Relaxed structures: LaLuO3/La0.5Bi0.5Ga0.25Lu0.75O3 on BaZr0.25Hf0.75O3(001)

Each layer is strained to the substrate's lattice, and an alloy is one ordered cell. In a superlattice, the layers' middles were held while the interfaces relaxed.

Bulk LaLuO3, strained in its (001) plane, started from a⁻a⁻c⁺ tilts (LaLuO3), relaxed in r2SCAN:
{"group": "Pnma", "cell": {"a": 5.917, "b": 8.365, "c": 5.917}, "sites": [["La", "4c", 0.0445, 0.75, 0.488], ["Lu", "4a", 0, 0, 0], ["O", "4c", 0.049, 0.25, 0.1196], ["O", "8d", 0.196, 0.0634, 0.6968]]}

Bulk LaLuO3, strained in its (001) plane, started from a⁻a⁻c⁻ tilts (LaLuO3), relaxed in r2SCAN:
{"group": "Imma", "cell": {"a": 5.917, "b": 8.446, "c": 5.917}, "sites": [["La", "4e", 0, 0.25, 0.5253], ["Lu", "4a", 0, 0, 0], ["O", "4e", 0, 0.25, 0.1301], ["O", "8g", 0.25, 0.0746, 0.75]]}

A superlattice of the two layers (6 Bi, 3 Ga, 18 La, 21 Lu and 72 O atoms), relaxed in r2SCAN:
120
Lattice="5.917 0 0 0 5.917 0 0.1569 -0.4455 49.8803" pbc="T T T"
O 4.417 4.575 0.342
O 4.451 1.395 0.384
Bi 0.046 2.393 1.77
O 0.561 0.237 1.871
O 2.372 2.627 2.023
La 3.08 0.12 2.052
O 4.772 1.679 3.521
O 4.052 4.788 3.739
Lu 2.999 2.871 4.092
Lu 0.041 5.837 4.083
O 1.971 0.934 4.433
O 1.23 4.07 4.672
O 3.587 3.126 6.181
La 2.897 5.622 6.204
Bi 5.922 3.292 6.311
O 5.428 5.496 6.295
O 1.693 1.038 7.832
O 1.308 4.214 7.885
Lu 3.016 2.797 8.252
Ga 0.057 5.755 8.252
O 4.723 1.379 8.619
O 4.338 4.555 8.672
O 0.606 0.1 10.191
Bi 0.114 2.315 10.175
La 3.133 -0.036 10.285
O 2.441 2.461 10.31
O 4.829 1.537 11.836
O 4.089 4.638 12.019
Lu 3.044 2.716 12.378
Lu 0.086 5.674 12.378
O 1.999 0.793 12.738
O 1.26 3.894 12.921
O 3.647 2.97 14.447
La 2.955 5.467 14.472
Bi 0.057 3.116 14.582
O 5.482 5.331 14.566
O 1.744 0.877 16.07
O 1.377 4.049 16.136
Lu 3.075 2.617 16.498
Ga 0.119 5.584 16.49
O 4.777 1.196 16.862
O 4.406 4.369 16.912
O 0.673 -0.086 18.413
Bi 0.18 2.13 18.412
La 3.196 5.678 18.506
O 2.503 2.254 18.557
O 4.897 1.329 20.064
O 4.154 4.411 20.221
Lu 3.118 2.486 20.624
Lu 0.15 5.458 20.581
O 2.052 0.589 21.005
O 1.348 3.694 21.114
O 3.72 2.77 22.723
Bi 0.126 2.881 22.744
O 5.509 5.098 22.714
La 3.04 5.182 22.67
O 1.412 3.664 24.292
O 2.202 0.49 24.537
Lu 3.186 2.398 24.836
Lu 0.217 5.54 24.846
O 4.499 4.14 25.329
O 4.95 1.287 25.368
La 0.153 2.724 26.889
O 2.499 2.738 26.886
O 0.798 5.262 26.914
La 3.158 5.317 26.878
O 4.172 0.682 28.539
O 4.847 3.735 28.535
Lu 3.102 2.539 29
Lu 0.113 5.556 28.998
O 1.25 1.425 29.422
O 1.886 4.316 29.539
La 3.046 -0.184 31.056
O 3.811 2.234 31.072
La 0.223 2.813 31.065
O 5.359 5.202 31.079
O 1.322 1.353 32.62
O 1.951 4.312 32.62
Lu 3.115 2.513 33.15
Lu 0.157 5.472 33.15
O 4.28 0.714 33.681
O 4.909 3.673 33.681
O 0.865 -0.156 35.241
La 6.003 2.25 35.241
O 2.408 2.803 35.241
La 3.187 5.208 35.241
O 4.28 0.714 36.802
O 4.909 3.673 36.802
Lu 3.115 2.513 37.333
Lu 0.157 5.472 37.333
O 1.322 1.353 37.863
O 1.951 4.312 37.863
La 3.044 -0.182 39.424
O 3.823 2.223 39.424
La 0.228 2.776 39.424
O 5.366 5.182 39.424
O 1.32 1.353 40.993
O 1.941 4.314 40.99
Lu 3.107 2.52 41.529
Lu 0.152 5.476 41.533
O 4.282 0.731 42.078
O 4.888 3.693 42.093
O 0.855 -0.15 43.641
La 5.979 2.25 43.649
O 2.392 2.814 43.63
La 3.18 5.221 43.636
O 4.268 0.722 45.201
O 4.914 3.663 45.259
Lu 3.081 2.515 45.722
Lu 0.149 5.474 45.749
O 1.266 1.399 46.249
O 1.979 4.359 46.277
O 3.736 2.235 47.809
La 3.01 -0.218 47.898
La 0.162 2.706 47.85
O 5.404 5.286 47.862
O 1.387 1.134 49.374
O 1.598 4.179 49.399
Ga 6.003 5.41 49.756
Lu 3.091 2.627 49.863
